Relaxed structures: P21/c HfO2(11-1) on C2/c BiO2(11-1)

1 cell of HfO2(11-1) on 1 of BiO2(11-1), with [101] along [1-10]; the film is strained by +2.9% and −0.4% in the plane and −0.8% along its normal. The learned potential PET-MAD placed the film on the substrate, for up to three pairs of terminations. DFT then relaxed up to 6 Å on each side of the interface, with the rest of the substrate held and the rest of the film rigid, and the same atoms of each slab alone.

The interface (20 Bi, 24 Hf and 88 O atoms), relaxed in r2SCAN+rVV10:
132
Lattice="6.6965 0 0 -3.0745 6.6709 0 0 0 51.2" pbc="T T F"
O 3.958 3.484 6.516
Bi -0.617 3.845 6.703
O -0.66 5.941 6.913
O 1.191 3.727 8.269
Bi 3.251 3.611 8.434
O 3.41 5.747 8.373
Bi 1.599 0.109 8.585
O -1.305 3.583 8.695
O 3.152 1.493 8.79
O 0.214 1.305 9.551
Bi 0.166 3.35 10.305
O -0.77 5.838 10.254
Bi 5.12 0.085 10.381
O 2.899 4.09 10.49
O 5.043 2.141 11.105
O 1.921 1.859 11.882
O 3.353 6.521 12.139
Bi 3.62 3.129 12.253
Bi -1.266 6.465 12.253
O 0.812 6.409 12.368
O -1.375 4.383 12.61
O 2.2 4.149 13.383
O 4.249 2.13 14.007
Bi 2.146 6.215 14.085
Bi 0.39 2.961 14.19
O 1.361 0.376 14.268
O 0.335 5.027 14.891
O 3.91 4.793 15.664
O 1.724 2.768 15.907
Bi 3.801 2.712 16.021
Bi -1.084 6.047 16.021
O -0.818 2.655 16.136
O 3.692 0.63 16.378
O 0.571 0.396 17.151
O -0.455 5.047 17.775
Bi 0.516 2.462 17.853
O 3.353 3.294 18.036
Bi 2.382 5.879 17.957
O 5.402 1.274 18.659
O 2.28 1.04 19.432
O 3.716 5.686 19.675
Bi 3.988 2.303 19.781
Bi -0.914 5.634 19.77
O 1.155 5.575 19.937
O -1.01 3.566 20.125
O 2.543 3.315 20.872
O 4.695 1.316 21.485
Bi 0.746 2.089 21.655
Bi 2.492 5.35 21.671
O -1.397 6.196 21.817
O 0.73 4.102 22.481
O 4.378 3.938 23.125
O 2.195 1.852 23.243
Bi 4.26 1.855 23.511
Bi -0.687 5.202 23.491
O -0.391 1.784 23.699
O 1.04 6.403 23.711
Bi 1.304 1.441 25.239
O -1.385 5.814 25.32
O 3.607 2.113 25.463
O 1.443 3.064 26.66
O -1.341 3.661 27.157
O 3.139 0.439 27.389
Hf 3.428 2.794 27.427
O 0.208 0.685 27.558
O 3.199 4.885 27.567
Hf -1.459 5.652 27.642
Hf 1.913 6.411 28.052
Hf 0.156 2.736 28.22
O 0.476 4.91 28.556
O 4.909 1.769 28.745
O 2.109 2.548 29.06
O -1.741 5.47 29.688
O 2.204 6.19 30.083
O -0.084 2.999 30.35
Hf 0.181 5.285 30.617
O 3.148 0.648 30.83
Hf 5.088 1.588 30.878
Hf 1.877 2.257 31.046
O 3.833 3.183 31.142
Hf 3.679 5.222 31.301
O 0.348 0.805 31.608
O 1.683 4.318 31.79
O -1.107 5.11 32.184
O 4.869 1.189 32.859
O 2.1 1.997 33.238
O 3.422 5.471 33.427
Hf 0.105 1.074 33.729
O -0.045 3.123 33.891
Hf 1.91 4.03 33.985
Hf -1.313 4.724 34.171
O 0.644 5.631 34.267
Hf 3.567 1.007 34.426
O 3.873 3.282 34.728
O 1.573 0.088 34.918
O 5.501 0.896 35.299
O 1.706 3.646 35.974
O -1.063 4.455 36.353
O 3.333 1.258 36.542
Hf 3.639 3.531 36.844
O 3.488 5.581 37.006
Hf -1.253 6.487 37.1
Hf 5.295 0.511 37.286
O 0.556 1.418 37.382
Hf 0.404 3.465 37.541
O 0.711 5.74 37.843
O 5.106 2.545 38.032
O 2.338 3.354 38.413
O -1.457 6.104 39.088
O 5.546 0.241 39.468
O 0.165 3.734 39.654
Hf 0.47 5.993 39.948
O 3.385 1.355 40.114
Hf 5.35 2.294 40.213
Hf 2.108 2.935 40.426
O 4.071 3.89 40.491
Hf 3.932 5.952 40.657
O 0.581 1.549 40.977
O 1.929 5.024 41.171
O -0.823 5.753 41.567
O 5.086 1.9 42.193
O 2.331 2.752 42.55
O 3.667 6.25 42.731
Hf 0.317 1.796 43.24
Hf 2.217 4.76 43.226
Hf -1.087 5.492 43.52
O 0.27 3.873 43.556
Hf 3.899 1.73 43.771
O 0.941 6.287 43.752
O 3.979 4.09 44.104
O 1.88 0.799 44.196
O 5.636 1.673 44.67

The slab of C2/c BiO2(11-1) alone (20 Bi and 40 O atoms), relaxed in r2SCAN+rVV10:
60
Lattice="6.6965 0 0 -3.0745 6.6709 0 0 0 33.6" pbc="T T F"
O 3.958 3.484 7.292
Bi -0.617 3.845 7.479
O -0.66 5.941 7.689
O 1.191 3.727 9.045
O 3.41 5.747 9.149
Bi 3.251 3.611 9.211
Bi 1.599 0.109 9.362
O -1.305 3.583 9.471
O 3.152 1.493 9.566
O 0.214 1.305 10.327
O -0.77 5.838 11.03
Bi 0.166 3.35 11.081
Bi 5.12 0.085 11.157
O 2.899 4.09 11.266
O 5.043 2.141 11.881
O 1.921 1.859 12.658
O 3.353 6.521 12.915
Bi 3.62 3.129 13.03
Bi -1.266 6.465 13.03
O 0.812 6.409 13.144
O -1.375 4.383 13.386
O 2.2 4.149 14.16
O 4.249 2.13 14.783
Bi 2.146 6.215 14.861
O 1.361 0.376 15.044
Bi 0.39 2.961 14.966
O 0.335 5.027 15.667
O 3.91 4.793 16.44
O 1.724 2.768 16.683
Bi 3.801 2.712 16.797
Bi -1.084 6.047 16.797
O -0.818 2.655 16.912
O 3.692 0.63 17.154
O 0.571 0.396 17.927
Bi 0.516 2.462 18.629
O -0.455 5.047 18.551
Bi 2.382 5.879 18.734
O 3.353 3.294 18.812
O 5.402 1.274 19.435
O 2.28 1.04 20.208
Bi -0.924 5.636 20.522
O 3.716 5.686 20.451
Bi 3.991 2.302 20.576
O 1.147 5.593 20.732
O -1.014 3.574 20.901
O 2.559 3.285 21.697
O 4.741 1.356 22.322
Bi 0.734 2.053 22.509
Bi 2.464 5.329 22.459
O -1.417 6.228 22.542
O 0.696 4.088 23.273
O 4.449 3.908 24.049
O 2.224 1.839 24.106
Bi -0.707 5.291 24.207
Bi 4.364 1.796 24.383
O 1.1 6.335 24.408
O -0.276 1.671 24.541
O -1.503 6.145 25.879
Bi 1.539 1.556 26.098
O 3.658 1.897 26.299

The strained slab of P21/c HfO2(11-1) alone (24 Hf and 48 O atoms), relaxed in r2SCAN+rVV10:
72
Lattice="6.6965 0 0 -3.0745 6.6709 0 0 0 32" pbc="T T F"
O 1.581 2.876 6.978
O -1.355 3.76 7.444
O 3.236 0.483 7.553
Hf 3.324 2.823 7.874
O 3.204 4.945 7.899
O 0.25 0.688 8.11
Hf -1.475 5.737 8.121
Hf 0.211 2.771 8.4
Hf 1.928 6.471 8.419
O 0.469 4.987 8.91
O 4.884 1.815 9.096
O 2.131 2.688 9.454
O -1.739 5.471 10.075
O 2.206 6.208 10.469
O -0.063 3.018 10.675
Hf 0.206 5.28 10.986
O 3.135 0.672 11.14
Hf 5.106 1.632 11.213
Hf 1.865 2.266 11.428
O 3.835 3.204 11.533
Hf 3.668 5.238 11.689
O 0.352 0.827 11.978
O 1.682 4.331 12.172
O -1.105 5.13 12.548
O 4.871 1.209 13.223
O 2.102 2.018 13.602
O 3.424 5.492 13.792
Hf 0.107 1.094 14.093
O -0.044 3.144 14.256
Hf 1.912 4.05 14.35
Hf -1.311 4.745 14.536
O 0.646 5.651 14.631
Hf 3.569 1.028 14.791
O 3.875 3.303 15.092
O 1.575 0.108 15.282
O 5.503 0.917 15.663
O 1.708 3.667 16.338
O -1.061 4.475 16.717
O 3.335 1.278 16.907
Hf 3.641 3.552 17.208
O 3.49 5.601 17.371
Hf -1.251 6.508 17.464
Hf 5.297 0.532 17.65
O 0.558 1.438 17.746
Hf 0.406 3.485 17.906
O 0.713 5.76 18.207
O 5.108 2.566 18.397
O 2.34 3.375 18.778
O -1.455 6.125 19.453
O 5.548 0.262 19.832
O 0.167 3.755 20.019
Hf 0.472 6.013 20.312
O 3.386 1.376 20.478
Hf 5.352 2.315 20.578
Hf 2.11 2.956 20.79
O 4.073 3.911 20.855
Hf 3.934 5.973 21.021
O 0.583 1.57 21.341
O 1.931 5.045 21.535
O -0.821 5.774 21.931
O 5.088 1.92 22.558
O 2.333 2.772 22.914
O 3.669 6.27 23.095
Hf 0.319 1.816 23.604
Hf 2.219 4.78 23.591
O 0.272 3.893 23.92
Hf -1.085 5.513 23.884
Hf 3.901 1.751 24.136
O 0.943 6.307 24.116
O 3.981 4.11 24.468
O 1.882 0.819 24.561
O 5.638 1.694 25.034
